Relaxed structures from a DFT study of these cases:
- HfCl4 adsorbed on a full inhibitor layer of acetic acid (bound by AcOH + OH* → C2H3O2* + H2O; 3.4 per nm²) on amorphous WO3 with 4.1 OH per nm² (a model of tungsten's native oxide)
- the reaction O-H* + HfCl4 → O-HfCl3* + HCl at a full inhibitor layer of acetic acid (bound by AcOH + OH* → C2H3O2* + H2O; 3.4 per nm²) on amorphous WO3 with 4.1 OH per nm² (a model of tungsten's native oxide)
- the reaction [C2H3O2]* + HfCl4 → Cl* + [C2H3O2]HfCl3 at a full inhibitor layer of acetic acid (bound by AcOH + OH* → C2H3O2* + H2O; 3.4 per nm²) on amorphous WO3 with 4.1 OH per nm² (a model of tungsten's native oxide)
- HfCl4 adsorbed on a full inhibitor layer of acetic acid (bound by AcOH + OH* → C2H3O2* + H2O; 3.4 per nm²), less one molecule per cell, on amorphous WO3 with 4.1 OH per nm² (a model of tungsten's native oxide)
- the reaction O-H* + HfCl4 → O-HfCl3* + HCl at a full inhibitor layer of acetic acid (bound by AcOH + OH* → C2H3O2* + H2O; 3.4 per nm²), less one molecule per cell, on amorphous WO3 with 4.1 OH per nm² (a model of tungsten's native oxide)
- the reaction [C2H3O2]* + HfCl4 → Cl* + [C2H3O2]HfCl3 at a full inhibitor layer of acetic acid (bound by AcOH + OH* → C2H3O2* + H2O; 3.4 per nm²), less one molecule per cell, on amorphous WO3 with 4.1 OH per nm² (a model of tungsten's native oxide)

They can include metastable forms and reference structures, such as a clean host or a free molecule. Learned potentials proposed many of the starting structures, and made any amorphous part.

A slab (C10Cl4H16HfO80W24), relaxed in r2SCAN+rVV10 with the first 41 atoms held:
135
Lattice="13 0 0 -6.5 11.2583 0 0 0 30" pbc="T T F"
O 9.265 6.312 6
O 4.03 7.802 6.834
O 5.083 1.396 6.901
O 6.802 7.093 6.995
W 8.525 6.497 7.505
O 9.619 2.319 7.848
W 5.19 7.299 7.954
O -4.59 11.031 8.09
O 8.461 4.839 8.161
O -3.351 7.589 8.39
W 5.209 1.922 8.495
O -0.436 8.037 8.541
O 4.078 3.421 8.591
O 6.772 2.964 8.651
O 0 2.267 8.779
O 4.562 5.848 8.786
O 1.914 5.646 9.039
W 8.707 3.062 9.056
O 5.324 8.605 9.173
O 6.236 0.538 9.312
O -2.498 9.727 9.434
O 3.776 1.086 9.534
O 7.17 6.813 9.628
W -1.751 8.041 9.59
W 3.143 4.679 9.686
W -3.952 10.958 9.659
O -5.116 9.355 10.006
O -2.032 6.262 10.066
O 8.383 1.628 10.191
O 9.856 3.882 10.182
O 2.038 3.284 10.321
W 0.402 2.379 10.408
O 1.269 0.734 10.642
W 6.707 8.163 10.662
O -0.513 4.042 10.75
W 7.045 0.512 11.014
O 11.819 1.503 11.228
O 2.555 7.682 11.188
O 1.342 10.29 11.179
O 3.686 5.254 11.291
O -0.996 8.367 11.286
O 5.697 9.824 11.297
W -1.937 4.925 11.447
O 5.274 7.302 11.639
O 5.39 0.144 11.739
O -3.48 10.359 11.76
O 9.24 5.786 12.016
O 7.752 7.904 12.236
W 5.115 11.222 12.204
O -1.017 6.104 12.449
W 3.571 7.04 12.379
O 3.242 1.674 12.48
O 7.204 1.712 12.501
O 3.46 10.962 12.671
O 0.595 2.741 12.784
O 10.552 3.741 12.757
W 3.874 0.163 12.907
W -0.7 8.146 13.133
O 1.006 8.677 13.269
W 8.777 6.815 13.385
O 2.305 6.022 13.453
O -2.673 7.677 13.497
O 3.566 8.43 13.594
O -1.346 9.668 13.66
O 6.061 11.185 13.681
O 4.614 5.817 14.023
O 7.254 5.946 14.105
O 5.272 0.944 14.177
O 7.923 0.01 14.329
W 6.801 1.867 14.332
O 2.644 3.423 14.334
O 6.132 3.473 14.394
W 2.362 9.761 14.445
O -3.766 10.94 14.446
O 8.619 2.821 14.509
W 0.724 3.147 14.484
O 9.649 5.416 14.567
W 10.17 3.678 14.709
O -0.885 4.012 14.696
O 10.884 1.765 14.787
O -0.364 7.091 14.792
W 2.984 5.139 14.995
O -4.673 8.285 15.007
O 0.383 1.684 15.425
W 5.982 5.517 15.392
O 3.911 10.426 15.363
W 11.728 0.452 15.705
O 1.228 4.684 15.676
W -4.607 9.922 15.678
O 1.638 9.047 15.805
C -0.68 7.111 16.036
O 4.378 4.576 16.058
H -1.451 9.074 16.064
O 6.708 10.418 16.099
O 6.945 1.5 16.246
O 2.782 6.63 16.18
O 5.842 6.99 16.226
H 0.427 5.508 16.28
H -2.601 7.746 16.376
O 10.236 3.758 16.571
C -1.592 8.12 16.566
O 6.974 4.564 16.691
O -0.227 6.222 16.808
Cl 2.884 1.709 17.014
O -3.651 9.907 17.136
O 5.455 0.143 17.168
C 6.585 0.644 17.177
O 11.389 0.875 17.309
O -3.255 5.74 17.483
H 3.875 8.543 17.454
C 10.252 4.667 17.625
C 2.857 6.659 17.554
H -1.482 8.222 17.641
H 8.549 0.102 17.727
C 7.024 4.301 18.044
C 3.178 8.011 18.099
H 2.253 8.589 18.144
C 7.61 0.377 18.213
O 2.669 5.665 18.197
O 7.885 3.583 18.465
H 4.978 4.6 18.527
Hf 3.729 0.119 18.645
H -0.984 3.996 18.557
H 5.979 6.046 18.643
H 7.797 1.311 18.749
C -2.041 4.124 18.807
C 5.958 4.971 18.836
H 0.772 10.864 18.9
H 10.562 3.139 19.048
H 3.575 7.901 19.105
H -2.14 4.808 19.645
Cl -1.692 9.514 19.691
Cl -4.796 11.231 19.808
Cl 4.859 1.762 19.889
H 6.11 4.766 19.891

A slab (C10Cl4H16HfO80W24), relaxed in r2SCAN+rVV10 with the first 41 atoms held:
135
Lattice="13 0 0 -6.5 11.2583 0 0 0 30" pbc="T T F"
O 9.265 6.312 6
O 4.03 7.802 6.834
O 5.083 1.396 6.901
O 6.802 7.093 6.995
W 8.525 6.497 7.505
O 9.619 2.319 7.848
W 5.19 7.299 7.954
O -4.59 11.031 8.09
O 8.461 4.839 8.161
O -3.351 7.589 8.39
W 5.209 1.922 8.495
O -0.436 8.037 8.541
O 4.078 3.421 8.591
O 6.772 2.964 8.651
O 0 2.267 8.779
O 4.562 5.848 8.786
O 1.914 5.646 9.039
W 8.707 3.062 9.056
O 5.324 8.605 9.173
O 6.236 0.538 9.312
O -2.498 9.727 9.434
O 3.776 1.086 9.534
O 7.17 6.813 9.628
W -1.751 8.041 9.59
W 3.143 4.679 9.686
W -3.952 10.958 9.659
O -5.116 9.355 10.006
O -2.032 6.262 10.066
O 8.383 1.628 10.191
O 9.856 3.882 10.182
O 2.038 3.284 10.321
W 0.402 2.379 10.408
O 1.269 0.734 10.642
W 6.707 8.163 10.662
O -0.513 4.042 10.75
W 7.045 0.512 11.014
O 11.819 1.503 11.228
O 2.555 7.682 11.188
O 1.342 10.29 11.179
O 3.686 5.254 11.291
O -0.996 8.367 11.286
O 5.694 9.821 11.297
W -1.936 4.929 11.445
O 5.274 7.298 11.638
O 5.389 0.149 11.74
O -3.481 10.359 11.76
O 9.24 5.786 12.014
O 7.746 7.904 12.237
W 5.11 11.222 12.2
O -1.015 6.103 12.445
W 3.574 7.044 12.379
O 3.238 1.671 12.496
O 7.208 1.709 12.504
O 3.455 10.966 12.669
O 0.596 2.727 12.777
O 10.55 3.743 12.758
W 3.875 0.158 12.909
W -0.687 8.15 13.141
O 1.021 8.69 13.26
W 8.784 6.82 13.382
O 2.313 6.028 13.467
O -2.675 7.693 13.474
O 3.577 8.434 13.59
O -1.334 9.673 13.663
O 6.056 11.19 13.676
O 4.619 5.823 14.037
O 7.257 5.947 14.109
O 5.273 0.945 14.18
O 7.926 0.017 14.337
W 6.799 1.868 14.334
O 2.63 3.442 14.345
O 6.13 3.475 14.392
W 2.359 9.764 14.437
O 8.618 2.833 14.515
W 0.716 3.145 14.473
O -3.755 10.928 14.451
O 9.657 5.427 14.561
W 10.171 3.683 14.703
O -0.873 4.026 14.685
O 10.886 1.775 14.789
O -0.374 7.112 14.78
W 3.004 5.15 15.005
O -4.668 8.281 15.013
O 0.384 1.683 15.413
W 6.002 5.516 15.401
O 3.913 10.43 15.358
W 11.727 0.452 15.701
O 1.236 4.667 15.715
W -4.602 9.917 15.686
O 1.645 9.047 15.8
C -0.674 7.112 16.05
H -1.473 9.076 16.028
O 4.388 4.574 16.063
O 6.712 10.421 16.09
O 6.935 1.504 16.247
H 0.528 5.394 16.205
O 2.774 6.625 16.195
O 5.856 6.982 16.244
H -2.587 7.746 16.456
O 10.252 3.778 16.563
C -1.574 8.141 16.572
O 6.996 4.555 16.687
O -0.227 6.222 16.789
Cl 2.869 1.696 17.003
O 5.447 0.146 17.166
C 6.581 0.636 17.169
O -3.659 9.901 17.152
O 11.396 0.876 17.306
O -3.265 5.746 17.487
H 3.835 8.539 17.5
C 10.286 4.693 17.61
C 2.851 6.639 17.573
H -1.414 8.289 17.636
H 8.553 0.095 17.696
C 7.069 4.289 18.04
C 3.132 7.995 18.128
H 2.196 8.556 18.147
C 7.612 0.343 18.191
O 2.697 5.633 18.204
O 7.913 3.541 18.44
H -0.951 3.898 18.457
Hf 3.728 0.124 18.647
H 5.049 4.69 18.555
H 6.127 6.08 18.671
H 7.79 1.26 18.76
C -1.961 4.168 18.771
C 6.05 5.006 18.853
H 0.779 10.807 18.853
H 10.554 3.253 19.116
H 3.505 7.89 19.144
H -1.928 4.91 19.563
Cl -1.682 9.538 19.713
Cl -4.789 11.242 19.822
Cl 4.86 1.786 19.866
H 6.207 4.783 19.904

A slab (C10Cl4H16HfO80W24), relaxed in r2SCAN+rVV10 with the first 41 atoms held:
135
Lattice="13 0 0 -6.5 11.2583 0 0 0 30" pbc="T T F"
O 9.265 6.312 6
O 4.03 7.802 6.834
O 5.083 1.396 6.901
O 6.802 7.093 6.995
W 8.525 6.497 7.505
O 9.619 2.319 7.848
W 5.19 7.299 7.954
O -4.59 11.031 8.09
O 8.461 4.839 8.161
O -3.351 7.589 8.39
W 5.209 1.922 8.495
O -0.436 8.037 8.541
O 4.078 3.421 8.591
O 6.772 2.964 8.651
O 0 2.267 8.779
O 4.562 5.848 8.786
O 1.914 5.646 9.039
W 8.707 3.062 9.056
O 5.324 8.605 9.173
O 6.236 0.538 9.312
O -2.498 9.727 9.434
O 3.776 1.086 9.534
O 7.17 6.813 9.628
W -1.751 8.041 9.59
W 3.143 4.679 9.686
W -3.952 10.958 9.659
O -5.116 9.355 10.006
O -2.032 6.262 10.066
O 8.383 1.628 10.191
O 9.856 3.882 10.182
O 2.038 3.284 10.321
W 0.402 2.379 10.408
O 1.269 0.734 10.642
W 6.707 8.163 10.662
O -0.513 4.042 10.75
W 7.045 0.512 11.014
O 11.819 1.503 11.228
O 2.555 7.682 11.188
O 1.342 10.29 11.179
O 3.686 5.254 11.291
O -0.996 8.367 11.286
O 5.694 9.821 11.296
W -1.936 4.929 11.446
O 5.272 7.299 11.637
O 5.39 0.147 11.743
O -3.481 10.362 11.763
O 9.236 5.784 12.012
O 7.743 7.904 12.237
W 5.111 11.222 12.199
O -1.016 6.104 12.445
W 3.574 7.044 12.378
O 3.245 1.673 12.497
O 7.208 1.711 12.504
O 3.455 10.964 12.666
O 0.599 2.72 12.776
O 10.552 3.743 12.758
W 3.876 0.159 12.911
W -0.687 8.15 13.144
O 1.021 8.695 13.256
W 8.782 6.82 13.379
O 2.313 6.028 13.469
O -2.68 7.693 13.469
O 3.577 8.433 13.591
O -1.337 9.671 13.67
O 6.055 11.187 13.676
O 4.619 5.817 14.035
O 7.259 5.944 14.112
O 5.276 0.947 14.183
O 7.927 0.02 14.335
W 6.802 1.869 14.334
O 2.628 3.444 14.348
O 6.134 3.476 14.397
W 2.355 9.763 14.434
O 8.621 2.836 14.516
W 0.716 3.139 14.471
O -3.76 10.937 14.454
O 9.66 5.428 14.562
W 10.173 3.686 14.705
O -0.868 4.026 14.682
O 10.888 1.776 14.787
O -0.375 7.115 14.778
W 3.007 5.153 15.004
O -4.673 8.285 15.004
O 0.388 1.678 15.411
W 6.003 5.514 15.403
O 3.911 10.428 15.356
W 11.723 0.45 15.7
O 1.24 4.654 15.727
W -4.607 9.919 15.682
O 1.643 9.048 15.797
C -0.696 7.101 16.05
O 4.388 4.576 16.066
H -1.429 9.085 16.098
O 6.707 10.419 16.092
O 6.948 1.505 16.247
H 0.551 5.364 16.196
O 2.769 6.624 16.193
O 5.854 6.983 16.241
H -2.626 7.774 16.256
C -1.629 8.113 16.546
O 10.258 3.784 16.564
O 6.989 4.556 16.697
O -0.24 6.222 16.79
Cl 2.862 1.702 17.033
O -3.661 9.904 17.145
O 5.449 0.155 17.162
C 6.584 0.645 17.173
O 11.393 0.876 17.304
O -3.276 5.755 17.475
H 3.815 8.544 17.49
C 10.266 4.7 17.615
C 2.835 6.642 17.573
H -1.6 8.17 17.628
H 8.552 0.1 17.713
C 7.044 4.285 18.05
C 3.119 7.998 18.125
C 7.61 0.357 18.203
O 2.672 5.639 18.205
H 2.182 8.557 18.156
O 7.905 3.562 18.462
H -0.959 4.005 18.513
H 5.001 4.592 18.539
Hf 3.732 0.111 18.652
H 6.01 6.033 18.661
H 7.789 1.278 18.764
C -2.002 4.175 18.79
C 5.983 4.957 18.848
H 0.772 10.828 18.871
H 10.575 3.211 19.072
H 3.504 7.893 19.136
H -2.06 4.884 19.611
Cl -1.668 9.512 19.681
Cl -4.774 11.204 19.842
Cl 4.865 1.761 19.887
H 6.136 4.745 19.901

A slab (C10H16O80W24), relaxed in r2SCAN+rVV10 with the first 41 atoms held:
130
Lattice="13 0 0 -6.5 11.2583 0 0 0 27.5" pbc="T T F"
O 9.265 6.312 6
O 4.03 7.802 6.834
O 5.083 1.396 6.901
O 6.802 7.093 6.995
W 8.525 6.497 7.505
O 9.619 2.319 7.848
W 5.19 7.299 7.954
O -4.59 11.031 8.09
O 8.461 4.839 8.161
O -3.351 7.589 8.39
W 5.209 1.922 8.495
O -0.436 8.037 8.541
O 4.078 3.421 8.591
O 6.772 2.964 8.651
O 0 2.267 8.779
O 4.562 5.848 8.786
O 1.914 5.646 9.039
W 8.707 3.062 9.056
O 5.324 8.605 9.173
O 6.236 0.538 9.312
O -2.498 9.727 9.434
O 3.776 1.086 9.534
O 7.17 6.813 9.628
W -1.751 8.041 9.59
W 3.143 4.679 9.686
W -3.952 10.958 9.659
O -5.116 9.355 10.006
O -2.032 6.262 10.066
O 8.383 1.628 10.191
O 9.856 3.882 10.182
O 2.038 3.284 10.321
W 0.402 2.379 10.407
O 1.269 0.734 10.642
W 6.707 8.163 10.662
O -0.513 4.042 10.75
W 7.045 0.512 11.014
O 11.819 1.503 11.228
O 2.555 7.682 11.188
O 1.342 10.29 11.179
O 3.686 5.254 11.291
O -0.996 8.367 11.286
O 5.696 9.818 11.315
W -1.935 4.939 11.444
O 5.264 7.299 11.639
O 5.382 0.16 11.746
O -3.486 10.365 11.772
O 9.261 5.77 11.998
O 7.741 7.873 12.212
W 5.109 11.227 12.203
W 3.575 7.041 12.375
O 3.225 1.666 12.543
O 7.231 1.692 12.5
O -1.005 6.106 12.45
O 3.457 10.964 12.679
O 0.583 2.707 12.84
O 10.592 3.742 12.767
W 3.871 0.15 12.934
W -0.701 8.145 13.148
O 1.02 8.663 13.269
W 8.786 6.807 13.375
O -2.683 7.702 13.428
O 2.31 6.009 13.483
O 3.575 8.419 13.599
O -1.327 9.68 13.659
O 6.061 11.228 13.677
O 4.611 5.811 14.03
O 7.256 5.871 14.043
O 5.278 0.955 14.198
W 6.798 1.884 14.336
O 1.397 11.252 14.335
O 2.626 3.42 14.431
O 6.121 3.495 14.364
W 2.332 9.749 14.427
O 8.639 2.855 14.459
W 0.713 3.131 14.529
O 9.67 5.438 14.549
O -3.738 10.915 14.497
W 10.181 3.692 14.686
O -0.857 4.039 14.737
O 10.915 1.794 14.798
O -0.456 7.168 14.829
O 8.27 8.169 14.9
W 3.006 5.157 15.017
W 6.02 5.487 15.353
O 3.884 10.447 15.353
O 0.442 1.671 15.507
W -4.698 9.815 15.596
W 11.713 0.436 15.704
O 1.242 4.684 15.767
O 1.648 9.033 15.807
O 6.619 10.357 16.042
O 4.399 4.577 16.068
C -0.623 7.224 16.127
H -1.418 9.213 16.089
O 7.025 1.616 16.2
H 0.565 5.417 16.217
O 2.81 6.643 16.201
O 5.908 6.968 16.183
O 10.221 3.796 16.562
O 7.012 4.548 16.677
C -1.409 8.323 16.709
O -0.165 6.323 16.841
H -2.424 7.938 16.831
C 6.796 0.622 17.117
O -3.888 9.73 17.08
O 5.741 0.056 17.154
O 11.396 0.86 17.317
H 8.816 0.061 17.422
O -3.241 5.804 17.43
H 4.063 8.484 17.45
C 10.268 4.73 17.574
C 2.914 6.686 17.567
H -1.041 8.568 17.702
C 7.965 0.405 18.014
C 7.064 4.348 18.027
H 2.411 8.685 18.017
C 3.288 8.04 18.074
O 2.726 5.709 18.237
H 8.257 1.357 18.458
O 7.913 3.638 18.493
H -0.946 4.09 18.484
H 5.021 4.722 18.503
H 6.059 6.134 18.581
C -1.996 4.22 18.758
C 6.012 5.066 18.803
H 1.219 10.931 18.778
H 10.611 3.242 19.033
H 3.615 7.954 19.107
H -2.077 4.925 19.58
H 6.165 4.891 19.864

A slab (C10H16O80W24), relaxed in r2SCAN+rVV10 with the first 41 atoms held:
130
Lattice="13 0 0 -6.5 11.2583 0 0 0 27.5" pbc="T T F"
O 9.265 6.312 6
O 4.03 7.802 6.834
O 5.083 1.396 6.901
O 6.802 7.093 6.995
W 8.525 6.497 7.505
O 9.619 2.319 7.848
W 5.19 7.299 7.954
O -4.59 11.031 8.09
O 8.461 4.839 8.161
O -3.351 7.589 8.39
W 5.209 1.922 8.495
O -0.436 8.037 8.541
O 4.078 3.421 8.591
O 6.772 2.964 8.651
O 0 2.267 8.779
O 4.562 5.848 8.786
O 1.914 5.646 9.039
W 8.707 3.062 9.056
O 5.324 8.605 9.173
O 6.236 0.538 9.312
O -2.498 9.727 9.434
O 3.776 1.086 9.534
O 7.17 6.813 9.628
W -1.751 8.041 9.59
W 3.143 4.679 9.686
W -3.952 10.958 9.659
O -5.116 9.355 10.006
O -2.032 6.262 10.066
O 8.383 1.628 10.191
O 9.856 3.882 10.182
O 2.038 3.284 10.321
W 0.402 2.379 10.407
O 1.269 0.734 10.642
W 6.707 8.163 10.662
O -0.513 4.042 10.75
W 7.045 0.512 11.014
O 11.819 1.503 11.228
O 2.555 7.682 11.188
O 1.342 10.29 11.179
O 3.686 5.254 11.291
O -0.996 8.367 11.286
O 5.699 9.819 11.313
W -1.935 4.939 11.444
O 5.264 7.298 11.638
O 5.382 0.159 11.746
O -3.486 10.365 11.771
O 9.26 5.771 12.001
O 7.742 7.875 12.214
W 5.11 11.227 12.203
O -1.005 6.107 12.449
W 3.575 7.041 12.376
O 3.225 1.667 12.537
O 7.23 1.695 12.499
O 3.458 10.964 12.676
O 0.587 2.709 12.834
O 10.59 3.743 12.767
W 3.87 0.152 12.932
W -0.7 8.146 13.148
O 1.021 8.667 13.265
W 8.786 6.808 13.377
O -2.681 7.701 13.432
O 2.31 6.007 13.482
O 3.576 8.421 13.596
O -1.327 9.679 13.661
O 6.063 11.228 13.676
O 4.611 5.808 14.031
O 7.258 5.872 14.047
O 5.276 0.958 14.194
W 6.798 1.884 14.334
O 1.397 11.253 14.329
O 2.625 3.42 14.427
O 6.121 3.495 14.365
W 2.33 9.749 14.425
O 8.638 2.854 14.459
W 0.712 3.132 14.525
O -3.741 10.92 14.494
O 9.671 5.439 14.554
W 10.181 3.691 14.687
O -0.857 4.04 14.735
O 10.916 1.793 14.789
O -0.441 7.16 14.821
O 8.274 8.173 14.904
W 3.006 5.156 15.016
W 6.02 5.487 15.355
O 3.881 10.448 15.352
O 0.44 1.673 15.503
W -4.701 9.823 15.595
W 11.71 0.438 15.701
O 1.243 4.681 15.768
O 1.643 9.035 15.803
O 6.613 10.356 16.037
O 4.397 4.577 16.069
C -0.652 7.198 16.114
H -1.446 9.183 16.1
O 7.023 1.605 16.199
H 0.566 5.412 16.219
O 2.809 6.646 16.196
O 5.909 6.969 16.183
O 10.22 3.784 16.563
H -2.525 7.866 16.636
O 7.01 4.546 16.679
C -1.507 8.259 16.666
O -0.18 6.312 16.837
C 6.798 0.589 17.092
O -3.894 9.747 17.081
O -0.74 11.249 17.089
O 11.39 0.865 17.312
H 8.825 0.089 17.446
H 4.057 8.495 17.432
O -3.247 5.776 17.463
C 10.268 4.702 17.589
C 2.916 6.693 17.562
H -1.267 8.444 17.71
C 7.946 0.391 18.019
C 7.059 4.342 18.028
H 2.41 8.688 18.019
C 3.291 8.047 18.065
O 2.725 5.717 18.234
H 8.193 1.342 18.492
O 7.899 3.622 18.495
H -0.941 4.047 18.48
H 5.022 4.743 18.504
H 6.079 6.142 18.583
C -1.989 4.176 18.761
C 6.017 5.074 18.805
H 1.202 10.893 18.76
H 10.618 3.195 19.026
H 3.63 7.963 19.094
H -2.064 4.871 19.593
H 6.166 4.897 19.866

A slab (C10Cl4H16HfO80W24), relaxed in r2SCAN+rVV10 with the first 41 atoms held:
135
Lattice="13 0 0 -6.5 11.2583 0 0 0 30" pbc="T T F"
O 9.265 6.312 6
O 4.03 7.802 6.834
O 5.083 1.396 6.901
O 6.802 7.093 6.995
W 8.525 6.497 7.505
O 9.619 2.319 7.848
W 5.19 7.299 7.954
O -4.59 11.031 8.09
O 8.461 4.839 8.161
O -3.351 7.589 8.39
W 5.209 1.922 8.495
O -0.436 8.037 8.541
O 4.078 3.421 8.591
O 6.772 2.964 8.651
O 0 2.267 8.779
O 4.562 5.848 8.786
O 1.914 5.646 9.039
W 8.707 3.062 9.056
O 5.324 8.605 9.173
O 6.236 0.538 9.312
O -2.498 9.727 9.434
O 3.776 1.086 9.534
O 7.17 6.813 9.628
W -1.751 8.041 9.59
W 3.143 4.679 9.686
W -3.952 10.958 9.659
O -5.116 9.355 10.006
O -2.032 6.262 10.066
O 8.383 1.628 10.191
O 9.856 3.882 10.182
O 2.038 3.284 10.321
W 0.402 2.379 10.408
O 1.269 0.734 10.642
W 6.707 8.163 10.662
O -0.513 4.042 10.75
W 7.045 0.512 11.014
O 11.819 1.503 11.228
O 2.555 7.682 11.188
O 1.342 10.29 11.179
O 3.686 5.254 11.291
O -0.996 8.367 11.286
O 5.687 9.823 11.267
W -1.919 4.961 11.444
O 5.355 0.243 11.733
O 5.286 7.296 11.665
O -3.5 10.418 11.761
O 9.272 5.703 12.02
O 7.766 7.832 12.198
W 5.159 11.222 12.199
W 3.558 7.03 12.378
O 7.249 1.704 12.509
O -1.004 6.12 12.478
O 3.168 1.701 12.7
O 0.601 2.586 12.682
O 3.506 10.983 12.687
O 10.691 3.728 12.799
W 3.861 0.166 12.948
W -0.757 8.192 13.169
O 2.372 6.018 13.424
W 8.763 6.763 13.381
O -2.721 7.696 13.399
O 0.958 8.628 13.393
O 3.572 8.458 13.583
O -1.373 9.755 13.571
O 6.162 11.135 13.642
O 7.229 5.838 14.051
O 5.281 0.985 14.188
O 7.934 0.01 14.274
O 4.546 5.852 14.282
W 6.813 1.85 14.355
W 0.761 3.022 14.356
W 2.444 9.818 14.431
O 6.169 3.484 14.466
O 2.397 3.773 14.504
O -3.671 10.834 14.518
O 8.729 2.793 14.557
O 9.691 5.375 14.56
O 11.175 1.848 14.668
W 10.257 3.644 14.665
O -0.555 4.147 14.742
O 8.25 8.118 14.874
O -0.839 7.54 15.105
O 1.078 6.555 15.227
W 2.859 5.524 15.28
O 3.997 10.556 15.298
O 0.621 1.585 15.434
W 6.061 5.441 15.442
W -4.601 9.73 15.63
W 11.897 0.466 15.669
C 0.108 7.08 15.833
O 1.837 9.168 15.875
O 6.733 10.342 16.106
O 6.988 1.462 16.206
O 4.386 4.673 16.284
O 6.117 6.933 16.261
O 3.379 7.11 16.353
O 10.516 3.707 16.517
O -0.571 10.763 16.552
O 7.093 4.501 16.719
O 2.025 4.805 16.75
C 6.608 0.389 16.989
O -3.723 9.503 17.057
O 11.519 0.943 17.25
C 0.03 7.198 17.301
Cl 3.209 1.849 17.371
O -2.548 5.751 17.402
C -2.225 4.605 17.53
H 4.971 8.902 17.546
C 3.712 7.229 17.606
H -0.937 7.57 17.618
H 0.812 7.896 17.607
H 0.264 6.234 17.757
H 3.272 9.288 17.791
C 7.731 4.612 17.943
H 8.158 6.687 17.999
Hf 3.413 4.08 18.131
C 4.064 8.593 18.07
H 8.22 0.697 18.33
O 8.344 3.667 18.344
C 7.144 0.516 18.371
H -0.573 3.585 18.355
O 3.747 6.252 18.376
C 7.633 5.945 18.603
C -1.546 3.962 18.678
H 6.594 6.255 18.701
H 6.704 1.397 18.843
H 0.411 10.881 18.944
H 10.869 3.102 19
H 4.223 8.596 19.143
Cl 5.298 3.751 19.527
H -1.417 4.674 19.488
H 8.098 5.878 19.582
Cl 1.767 4.23 19.857
H 1.704 6.476 20.343
Cl 1.501 7.742 20.538

A slab (C10Cl3H15HfO80W24), relaxed in r2SCAN+rVV10 with the first 41 atoms held:
133
Lattice="13 0 0 -6.5 11.2583 0 0 0 30" pbc="T T F"
O 9.265 6.312 6
O 4.03 7.802 6.834
O 5.083 1.396 6.901
O 6.802 7.093 6.995
W 8.525 6.497 7.505
O 9.619 2.319 7.848
W 5.19 7.299 7.954
O -4.59 11.031 8.09
O 8.461 4.839 8.161
O -3.351 7.589 8.39
W 5.209 1.922 8.495
O -0.436 8.037 8.541
O 4.078 3.421 8.591
O 6.772 2.964 8.651
O 0 2.267 8.779
O 4.562 5.848 8.786
O 1.914 5.646 9.039
W 8.707 3.062 9.056
O 5.324 8.605 9.173
O 6.236 0.538 9.312
O -2.498 9.727 9.434
O 3.776 1.086 9.534
O 7.17 6.813 9.628
W -1.751 8.041 9.59
W 3.143 4.679 9.686
W -3.952 10.958 9.659
O -5.116 9.355 10.006
O -2.032 6.262 10.066
O 8.383 1.628 10.191
O 9.856 3.882 10.182
O 2.038 3.284 10.321
W 0.402 2.379 10.408
O 1.269 0.734 10.642
W 6.707 8.163 10.662
O -0.513 4.042 10.75
W 7.045 0.512 11.014
O 11.819 1.503 11.228
O 2.555 7.682 11.188
O 1.342 10.29 11.179
O 3.686 5.254 11.291
O -0.996 8.367 11.286
O 5.684 9.823 11.266
W -1.917 4.962 11.444
O 5.354 0.25 11.732
O 5.29 7.293 11.663
O -3.501 10.42 11.761
O 9.274 5.704 12.022
O 7.77 7.835 12.198
W 5.161 11.222 12.199
W 3.559 7.03 12.378
O 7.249 1.702 12.51
O -1.002 6.12 12.476
O 3.169 1.703 12.706
O 0.596 2.584 12.684
O 3.507 10.989 12.687
O 10.692 3.728 12.798
W 3.861 0.166 12.948
W -0.755 8.193 13.172
O 2.372 6.037 13.434
W 8.762 6.765 13.38
O -2.719 7.694 13.404
O 0.962 8.626 13.391
O 3.586 8.466 13.573
O -1.37 9.758 13.564
O 6.167 11.132 13.64
O 7.232 5.839 14.049
O 5.285 0.982 14.194
O 7.936 0.009 14.28
O 4.548 5.842 14.273
W 6.817 1.847 14.356
W 0.756 3.02 14.357
W 2.451 9.818 14.422
O 6.175 3.482 14.467
O 2.389 3.777 14.49
O -3.666 10.831 14.519
O 8.734 2.784 14.552
O 9.693 5.37 14.564
O 11.186 1.846 14.662
W 10.258 3.641 14.663
O -0.561 4.144 14.746
O 8.252 8.116 14.877
O -0.829 7.558 15.101
O 1.064 6.531 15.249
W 2.866 5.515 15.285
O 4.003 10.556 15.293
O 0.629 1.583 15.439
W 6.059 5.442 15.442
W -4.598 9.729 15.63
W 11.903 0.465 15.666
C 0.131 7.126 15.839
O 1.858 9.154 15.865
O 6.736 10.339 16.106
O 6.992 1.474 16.214
O 4.391 4.684 16.284
O 6.114 6.939 16.254
O 3.379 7.106 16.348
O 10.506 3.684 16.52
O -0.495 10.741 16.568
O 7.094 4.508 16.721
O 2.033 4.789 16.749
C 6.605 0.422 17.011
O -3.719 9.504 17.058
O 11.52 0.938 17.247
Cl 3.338 1.852 17.314
C 0.053 7.367 17.292
O -2.542 5.714 17.429
H 0.064 8.45 17.44
C -2.228 4.561 17.542
H 4.969 8.887 17.538
C 3.693 7.227 17.606
H -0.911 7.008 17.654
H 0.869 6.879 17.818
H 3.275 9.293 17.77
C 7.726 4.624 17.947
H 8.176 6.694 17.99
C 4.058 8.592 18.061
Hf 3.396 4.068 18.153
C 7.02 0.635 18.424
H -0.577 3.535 18.356
O 8.334 3.679 18.358
O 3.7 6.257 18.384
H 8.084 0.872 18.466
C 7.637 5.963 18.596
C -1.553 3.904 18.682
H 6.601 6.286 18.682
H 6.497 1.511 18.816
H 10.863 3.038 18.989
H 0.279 11.017 19.019
H 4.223 8.606 19.134
H -1.424 4.604 19.502
Cl 5.291 3.835 19.564
H 8.092 5.899 19.58
Cl 1.735 4.056 19.82
